Relaxed structures from a DFT study of the aqueous equilibrium [TaO(OH)3(H2O)2] + HCO3⁻ + H⁺ ⇌ [Ta(HCO3)(OH)4(H2O)] + H2O; ligand, in any protonation state: carbonate

They can include metastable forms and fragments. Learned potentials proposed many of the starting structures.

A dissolved species (1 C, 7 H, 8 O and 1 Ta atoms, singlet), relaxed in B3LYP-D4 in a continuum of water:
17
pbc="F F F"
Ta -0.713 0.032 -0.432
O 2.62 -1.015 0.11
C 2.451 -0.099 -0.84
O 1.214 0.255 -1.091
O 3.416 0.372 -1.433
O -1.229 1.815 -0.932
O 0.038 1.204 1.387
O -1.134 -0.878 -2.065
O -2.358 -0.342 0.489
O 0.135 -1.429 0.652
H 1.715 -1.294 0.463
H 0.242 0.702 2.193
H -0.445 1.999 1.667
H -1.208 2.677 -0.491
H -0.197 -1.673 1.529
H -2.009 -1.234 -2.282
H -2.539 -1.092 1.075

A dissolved species (1 C, 7 H, 8 O and 1 Ta atoms, singlet), relaxed in B3LYP-D4 in a continuum of water:
17
pbc="F F F"
Ta -0.283 -0.301 -0.257
O -1.636 0.942 0.811
C -2.715 0.439 0.246
O -2.339 -0.497 -0.617
O -3.871 0.773 0.473
O 0.153 1.134 -1.476
O 1.9 -0.839 -0.535
O -0.405 -1.701 -1.616
O 0.926 1.032 1.175
O -0.103 -1.476 1.268
H 1.723 1.448 0.805
H 0.63 1.959 -1.304
H 0.384 1.759 1.528
H 0.343 -1.296 2.108
H 2.46 -0.182 -0.984
H 0.45 -2.072 -1.886
H 2.382 -1.122 0.261

A dissolved species (1 C, 5 H, 7 O and 1 Ta atoms, singlet), relaxed in B3LYP-D4 in a continuum of water:
14
pbc="F F F"
Ta -0.431 -0.494 -0.066
O 1.382 -0.608 0.929
C 1.116 0.385 1.78
O 1.864 0.779 2.661
O -0.088 0.866 1.504
O 0.112 -1.385 -1.659
O -1.231 -1.957 0.843
O 0.651 1.227 -1.117
O -2.039 0.447 -0.439
H 0.737 -1.174 -2.369
H -0.806 -2.797 1.08
H 0.424 2.129 -0.832
H 0.644 1.236 -2.088
H -2.336 1.345 -0.229

A dissolved species (1 C, 5 H, 7 O and 1 Ta atoms, singlet), relaxed in B3LYP-D4 in a continuum of water:
14
pbc="F F F"
Ta 0.106 -0.676 -0.564
O 0.298 1.396 0.182
C -0.148 1.114 1.344
O -0.483 -0.076 1.588
O -0.262 2.032 2.282
O -1.611 0.032 -1.104
O 1.94 -0.714 0.046
O 0.67 -0.966 -2.384
O -0.434 -2.427 -0.049
H -1.89 0.95 -1.234
H 0.034 2.901 1.955
H 0.03 -0.913 -3.11
H -0.804 -2.665 0.816
H 2.553 0.012 0.23

A dissolved species with 12 outer waters (1 C, 31 H, 20 O and 1 Ta atoms, singlet), relaxed in B3LYP-D4 in a continuum of water:
53
pbc="F F F"
Ta -1.724 -0.111 -1.142
O 1.287 -1.815 -1.627
C 1.111 -0.689 -2.316
O -0.111 -0.272 -2.445
O 2.081 -0.095 -2.799
O -1.836 1.817 -1.281
O -0.062 0.476 0.221
O -2.945 -0.518 -2.506
O -2.866 -0.244 0.434
O -1.068 -1.971 -0.65
H 0.396 -2.065 -1.197
H 0.241 -0.105 0.976
H -0.195 1.391 0.588
H -1.508 2.452 -0.612
H -1.197 -2.265 0.279
H -3.171 -1.304 -3.095
H -2.65 -0.914 1.118
O 2.84 2.828 -0.188
H 2.163 2.827 -0.903
H 3.299 1.961 -0.3
O -1.73 -4.053 -2.335
H -1.508 -3.333 -1.696
H -2.146 -4.746 -1.8
O -0.725 2.954 1.024
H 0.06 3.219 1.557
H -1.454 2.709 1.641
O -1.599 -2.142 2.05
H -1.763 -2.91 2.616
H -0.713 -1.785 2.302
O -3.386 -2.645 -3.959
H -4.298 -2.969 -3.895
H -2.844 -3.268 -3.405
O 1.085 2.61 -2.369
H 1.46 1.759 -2.673
H 0.174 2.384 -2.113
O 0.839 -0.962 2.263
H 1.152 -0.248 2.877
H 1.643 -1.338 1.835
O 1.672 1.089 3.843
H 1.034 1.298 4.542
H 1.703 1.899 3.275
O 4.035 0.396 -0.759
H 3.802 -0.32 -0.13
H 3.475 0.198 -1.538
O 1.721 3.283 2.192
H 2.092 4.106 2.546
H 2.19 3.118 1.324
O 2.944 -1.788 0.687
H 2.442 -1.941 -0.14
H 3.464 -2.595 0.828
O -2.979 1.934 2.197
H -2.983 1.169 1.575
H -2.943 1.534 3.08

A dissolved species with 12 outer waters (1 C, 31 H, 20 O and 1 Ta atoms, singlet), relaxed in B3LYP-D4 in a continuum of water:
53
pbc="F F F"
Ta -0.692 -0.764 -1.25
O 2.649 -1.746 -0.971
C 2.406 -0.665 -1.714
O 1.181 -0.489 -2.096
O 3.321 0.111 -2.007
O -1.046 1.157 -1.337
O 0.38 -0.06 0.607
O -1.468 -1.187 -2.914
O -2.185 -1.212 -0.102
O 0.194 -2.485 -0.703
H 1.763 -2.21 -0.78
H 0.398 -0.639 1.414
H 0.144 0.857 0.901
H -0.891 1.755 -0.561
H -0.175 -2.987 0.048
H -2.344 -0.901 -3.318
H -2.105 -1.93 0.575
O 2.745 -2.819 3.168
H 3.134 -2.742 4.052
H 3.331 -2.284 2.577
O 0.378 -1.59 2.827
H 0.151 -1.087 3.624
H 1.25 -2.035 3.02
O -0.441 2.453 0.957
H 0.114 3.232 0.713
H -1.312 2.751 1.316
O 1.538 2.521 -2.196
H 0.716 2.011 -2.06
H 2.239 1.84 -2.181
O 1.308 4.282 -0.089
H 2.138 4.347 0.407
H 1.504 3.67 -0.843
O -3.002 2.91 1.762
H -3.147 2.843 2.717
H -3.414 2.097 1.38
O 4.155 -1.273 1.387
H 3.607 -1.424 0.588
H 3.946 -0.364 1.655
O -1.415 -3.178 1.576
H -0.821 -2.686 2.195
H -1.885 -3.84 2.104
O -3.671 1.745 -2.062
H -2.703 1.637 -1.914
H -4.04 1.426 -1.21
O -3.752 -0.291 -3.858
H -3.847 0.462 -3.215
H -4.491 -0.889 -3.664
O 5.865 -0.355 -0.898
H 5.603 -0.7 -0.026
H 5 -0.194 -1.336
O -4.061 0.691 0.511
H -3.408 -0.034 0.345
H -4.848 0.261 0.878

A dissolved species with 12 outer waters (1 C, 29 H, 19 O and 1 Ta atoms, singlet), relaxed in B3LYP-D4 in a continuum of water:
50
pbc="F F F"
Ta 0.832 -0.832 1.367
O 2.708 -0.433 2.127
C 2.346 0.588 2.912
O 3.12 1.242 3.599
O 1.044 0.766 2.817
O 1.259 -1.956 -0.12
O 0.37 -2.223 2.553
O 1.498 0.826 -0.04
O -0.904 -0.151 1.011
H 1.097 -1.771 -1.09
H -0.38 -2.874 2.371
H 0.826 1.113 -0.716
H 2.346 0.622 -0.539
H -1.22 0.802 0.953
O -1.626 -3.796 1.889
H -1.494 -4.739 2.071
H -1.686 -3.725 0.902
O 0.62 -1.54 -2.661
H -0.299 -1.259 -2.455
H 1.046 -0.751 -3.033
O 0.096 3.364 2.454
H 0.368 2.469 2.755
H 0.842 3.615 1.864
O -1.655 2.346 0.655
H -1.223 2.396 -0.224
H -1.064 2.832 1.291
O -1.808 -0.827 -1.534
H -1.559 -0.632 -0.603
H -2.745 -0.515 -1.635
O -4.351 0.108 -1.694
H -4.387 0.785 -0.971
H -4.516 0.601 -2.511
O 4.013 -2.318 -0.496
H 3.05 -2.349 -0.302
H 4.151 -2.97 -1.199
O -4.339 1.871 0.401
H -4.822 2.697 0.249
H -3.399 2.14 0.533
O -1.805 -3.561 -0.846
H -0.998 -3.923 -1.243
H -1.827 -2.622 -1.145
O 3.796 0.308 -1.242
H 3.965 -0.652 -1.065
H 3.766 0.389 -2.207
O 2.273 3.473 0.72
H 2.047 2.554 0.463
H 2.179 3.987 -0.095
O -0.418 1.654 -1.75
H -0.946 0.846 -1.926
H -0.186 2.024 -2.615

A dissolved species with 12 outer waters (1 C, 29 H, 19 O and 1 Ta atoms, singlet), relaxed in B3LYP-D4 in a continuum of water:
50
pbc="F F F"
Ta 0.209 -0.572 0.022
O 2.267 -0.436 0.43
C 2.12 0.208 1.575
O 3.045 0.576 2.297
O 0.834 0.394 1.823
O 0.46 -1.257 -1.767
O -0.176 -2.217 0.817
O 0.675 1.398 -0.879
O -1.554 0.171 0.066
H 0.271 -0.69 -2.571
H -0.816 -2.961 0.562
H -0.08 1.985 -1.128
H 1.438 1.499 -1.525
H -1.789 1.08 -0.259
O 3.176 -1.188 -2.609
H 2.273 -1.384 -2.282
H 3.204 -1.563 -3.502
O -0.061 0.241 -3.908
H -0.227 1.146 -3.597
H -0.892 -0.029 -4.33
O -1.9 -3.928 -0.093
H -2.601 -3.236 -0.202
H -1.463 -3.993 -0.98
O -3.582 -1.772 -0.239
H -4.022 -1.618 -1.089
H -2.918 -1.05 -0.162
O 1.061 3.595 4.885
H 1.689 2.828 4.92
H 1.6 4.349 4.6
O 2.776 1.529 -2.464
H 2.605 1.888 -3.348
H 2.99 0.572 -2.608
O -2.769 -6.364 0.897
H -2.487 -5.5 0.515
H -3.38 -6.734 0.243
O 2.606 1.353 4.894
H 3.488 1.428 5.288
H 2.764 1.081 3.956
O -0.531 2.626 2.844
H 0.023 3.009 3.565
H -0.009 1.876 2.49
O -1.476 4.385 1.04
H -0.798 5.058 0.876
H -1.078 3.77 1.716
O -0.41 -3.828 -2.377
H -0.873 -3.776 -3.227
H -0.077 -2.915 -2.211
O -1.684 2.648 -0.978
H -2.263 2.947 -1.695
H -1.662 3.37 -0.29

A dissolved species with 12 outer waters (1 C, 33 H, 21 O and 1 Ta atoms, singlet), relaxed in B3LYP-D4 in a continuum of water:
56
pbc="F F F"
Ta 0.359 -0.287 2.037
O -1.132 3.382 3.487
C -0.892 2.089 3.713
O 0.018 1.559 2.966
O -1.517 1.486 4.594
O -1.205 0.11 0.889
O 2.575 -0.409 -2.682
O -0.549 -0.996 3.587
O 2.182 -0.257 2.611
O 0.516 -2.02 1.215
O 1.264 1.235 0.57
H -0.628 3.667 2.669
H -1.384 0.993 0.483
H 1.936 0.292 -2.437
H 2.031 -1.228 -2.686
H -0.967 -0.326 4.173
H 3.019 0.101 2.211
H -0.248 -2.567 0.872
H 0.988 1.206 -0.373
H 1.046 2.151 0.856
O -1.024 -0.923 -1.746
H -1.018 -0.742 -0.779
H -0.373 -1.647 -1.9
O -3.407 -1.519 0.764
H -3.719 -1.313 -0.142
H -2.666 -0.88 0.898
O 4.472 0.564 1.477
H 4.452 0.042 0.635
H 4.435 1.493 1.201
O 4.308 -1.047 -0.717
H 5.157 -1.262 -1.133
H 3.717 -0.738 -1.457
O -3.731 -0.719 -1.936
H -4.166 -1.196 -2.659
H -2.762 -0.89 -2.034
O -1.55 -3.497 0.368
H -1.464 -3.612 -0.59
H -2.296 -2.851 0.481
O -4.073 1.982 -1.515
H -4.254 2.428 -2.356
H -3.998 1.023 -1.742
O 0.359 1.334 -2.095
H 0.343 1.775 -2.958
H -0.198 0.512 -2.17
O 1.015 -2.703 -2.306
H 0.941 -3.456 -2.911
H 1.581 -3.008 -1.547
O 0.098 3.835 1.146
H -0.615 3.525 0.533
H 0.365 4.71 0.827
O -1.614 2.475 -0.44
H -2.513 2.392 -0.846
H -0.979 2.198 -1.135
O 2.581 -3.193 -0.141
H 3.264 -2.501 -0.285
H 1.921 -2.771 0.458

A dissolved species with 12 outer waters (1 C, 33 H, 21 O and 1 Ta atoms, singlet), relaxed in B3LYP-D4 in a continuum of water:
56
pbc="F F F"
Ta 0.701 -0.659 1.393
O -0.502 3.273 2.7
C -0.328 1.975 2.938
O 0.385 1.337 2.086
O -0.852 1.473 3.952
O -0.929 -0.426 0.371
O 1.73 -1.611 -0.432
O -0.016 -0.994 3.192
O 2.589 -0.391 1.924
O 0.527 -2.64 1.455
O 1.413 0.947 -0.194
H -0.159 3.491 1.781
H -1.271 0.442 0.027
H 2.376 -1.034 -0.867
H 1.033 -1.821 -1.117
H -0.338 -0.193 3.666
H 3.121 0.33 1.558
H 0.03 -2.929 2.234
H 1.082 0.806 -1.118
H 1.116 1.851 0.046
O -0.425 -1.959 -1.958
H -0.551 -2.943 -1.987
H -0.905 -1.617 -1.175
O 0.195 3.505 0.162
H 0.278 4.325 -0.346
H -0.626 3.041 -0.166
O -1.885 1.96 -0.453
H -2.706 2.184 0.051
H -2.101 1.936 -1.418
O 2.184 -5.071 -1.56
H 2.376 -4.824 -0.615
H 2.672 -4.424 -2.091
O -0.493 -4.656 -1.938
H 0.476 -4.847 -1.831
H -0.748 -5.088 -2.767
O 0.461 0.521 -2.747
H 0.194 -0.424 -2.683
H 1.137 0.554 -3.44
O -2.025 1.757 -3.155
H -1.124 1.365 -3.14
H -1.92 2.644 -3.567
O -3.622 1.685 3.698
H -2.657 1.643 3.885
H -3.976 2.308 4.35
O 4.41 -2.499 1.782
H 3.769 -1.75 1.834
H 5.037 -2.238 1.09
O 2.539 -4.443 1.05
H 1.77 -3.836 1.184
H 3.306 -3.861 1.255
O -4.047 2.541 1.112
H -3.888 2.262 2.048
H -4.201 3.497 1.16
O -1.856 4.301 -4.291
H -1.433 4.308 -5.165
H -1.324 4.916 -3.761
